Relaxed crystal structures

RbAu (Cmcm), relaxed in r2SCAN+rVV10:
{"group": "Cmcm", "cell": {"a": 4.743, "b": 12.138, "c": 4.805}, "sites": [["Au", "4c", 0, 0.0647, 0.25], ["Rb", "4c", 0, 0.3575, 0.25]]}

AgI (Cmcm), relaxed in r2SCAN+rVV10:
{"group": "Cmcm", "cell": {"a": 4.102, "b": 14.328, "c": 4.148}, "sites": [["I", "4c", 0, 0.1231, 0.25], ["Ag", "4c", 0, 0.3251, 0.25]]}

AgI (Cmcm), relaxed in r2SCAN+rVV10:
{"group": "Cmcm", "cell": {"a": 6.15, "b": 7.157, "c": 5.174}, "sites": [["Ag", "4c", 0, 0.3976, 0.25], ["I", "4c", 0, 0.7971, 0.25]]}

CuI (Cmcm), relaxed in r2SCAN+rVV10:
{"group": "Cmcm", "cell": {"a": 7.025, "b": 7.193, "c": 4.32}, "sites": [["Cu", "4c", 0, 0.4169, 0.25], ["I", "4c", 0, 0.7777, 0.25]]}

AgBr (Cmcm), relaxed in r2SCAN+rVV10:
{"group": "Cmcm", "cell": {"a": 5.566, "b": 6.577, "c": 5.191}, "sites": [["Ag", "4c", 0, 0.3803, 0.25], ["Br", "4c", 0, 0.7985, 0.25]]}

AgI (Cmcm), relaxed in r2SCAN:
{"group": "Cmcm", "cell": {"a": 6.409, "b": 7.339, "c": 5.11}, "sites": [["Ag", "4c", 0, 0.3994, 0.25], ["I", "4c", 0, 0.791, 0.25]]}
